Relaxed structures: In0.5Ga0.5P/In0.0625Al0.8125Ga0.125As0.4375P0.5625 on GaAs(001)

Each layer is strained to the substrate's lattice, and an alloy is one quasirandom cell.

Bulk In0.0625Al0.8125Ga0.125As0.4375P0.5625, strained in its (001) plane (13 Al, 7 As, 2 Ga, 1 In and 9 P atoms), relaxed in r2SCAN+rVV10:
32
Lattice="7.9917 0 0 0 7.9917 0 0 0 10.99" pbc="T T T"
Al 4.046 0 0.736
In 7.948 0.043 0.684
Al 7.983 3.951 0.727
Al 4.004 3.993 0.77
P 1.983 3.979 2.088
P 6.008 3.98 2.088
As 2.077 0.011 2.169
P 5.914 0.01 2.173
Al 6.025 5.976 3.415
Al 5.983 2.012 3.459
Al 2.004 2.052 3.514
Ga 1.961 5.936 3.474
P 4.016 2.015 4.814
P 7.969 2.005 4.794
As 4.018 5.977 4.825
P 7.966 5.986 4.797
Ga 7.949 0.002 6.125
Al 7.941 3.993 6.13
Al 4.039 0.052 6.169
Al 4.047 3.945 6.177
As 1.985 0.017 7.532
P 6.006 0.017 7.532
As 1.995 3.983 7.501
P 5.998 3.984 7.51
Al 5.983 5.978 8.825
Al 1.962 2.018 8.949
Al 6.029 2.021 8.87
Al 2.014 5.981 8.904
P 7.971 2.108 10.233
As 7.972 5.887 10.231
As 4.017 2.004 10.312
As 4.022 5.986 10.314

A superlattice of the two layers (19 Al, 9 As, 15 Ga, 14 In and 39 P atoms), relaxed in r2SCAN:
96
Lattice="7.9917 0 0 0 7.9917 0 0 0 33.4851" pbc="T T T"
Ga 4.007 0.016 0.637
Ga 7.961 4.01 0.601
In 7.973 7.977 0.629
Ga 4.013 3.971 0.667
P 1.978 3.991 1.896
P 2.104 0.011 2.007
P 5.999 4.069 1.987
P 5.881 7.905 2.079
Ga 5.951 5.955 3.436
In 2.029 2.041 3.495
In 5.966 2.024 3.494
In 2.029 5.958 3.475
P 7.869 5.993 4.814
P 4.111 5.886 4.936
P 0.002 1.991 4.97
P 3.999 2.111 5.074
Ga 4.04 4.041 6.425
In 7.953 4.04 6.42
In 7.945 7.941 6.425
In 4.034 7.956 6.42
P 2.107 4.11 7.787
P 5.888 4.005 7.906
P 1.995 7.881 7.9
P 5.989 0.007 8.019
Ga 2.037 5.961 9.248
In 2.032 2.032 9.255
Ga 5.955 2.038 9.279
Ga 5.963 5.969 9.263
P 0.003 5.889 10.516
P 7.885 2.112 10.628
P 4 6 10.623
P 4.1 1.99 10.737
Ga 4.022 4.034 11.971
Ga 7.953 4.04 11.984
Ga 4.039 7.95 12.019
In 7.958 7.959 11.985
P 2.008 4.006 13.228
P 5.969 4.113 13.341
P 2.097 7.99 13.348
P 5.904 7.875 13.477
In 2.051 2.043 14.815
In 5.949 2.046 14.812
In 2.035 5.957 14.832
Ga 5.952 5.942 14.851
P 7.895 5.879 16.209
P 0.002 2.118 16.272
P 4.091 5.963 16.342
P 4.002 2.018 16.428
In 7.944 7.982 17.617
Al 4.013 4.01 17.722
Al 7.976 4.008 17.667
Al 4.056 7.97 17.658
P 1.982 4.009 19.023
P 6.012 3.993 19.039
P 5.912 0.004 19.11
As 2.083 7.981 19.089
Al 5.987 2.013 20.39
Al 2.002 2.054 20.42
Ga 1.967 5.94 20.428
Al 6.022 5.981 20.366
P 4.011 2.015 21.736
P 7.975 2.004 21.72
P 7.967 5.987 21.74
As 4.02 5.979 21.778
Ga 7.952 0.005 23.059
Al 4.038 0.058 23.105
Al 4.045 3.94 23.113
Al 7.944 3.99 23.064
As 1.994 3.98 24.442
P 6 3.98 24.445
As 1.985 0.018 24.467
P 6.009 0.018 24.461
Al 6.032 2.016 25.802
Al 2.013 5.983 25.839
Al 5.986 5.98 25.756
Al 1.96 2.013 25.885
As 4.019 1.99 27.236
P 7.968 2.101 27.168
As 7.972 5.889 27.173
As 4.024 5.995 27.244
In 7.948 0.044 28.627
Al 7.981 3.942 28.65
Al 4.049 0.001 28.673
Al 4.006 3.986 28.661
P 2.002 3.961 29.981
P 5.989 3.971 29.991
As 2.081 0.019 30.113
P 5.911 0.013 30.124
Al 6.015 5.951 31.33
Al 5.963 2.031 31.4
Ga 1.975 5.907 31.365
Al 2.024 2.073 31.455
P 7.967 2.095 32.688
P 7.98 5.895 32.655
As 4.005 5.963 32.741
P 4.019 2.02 32.793
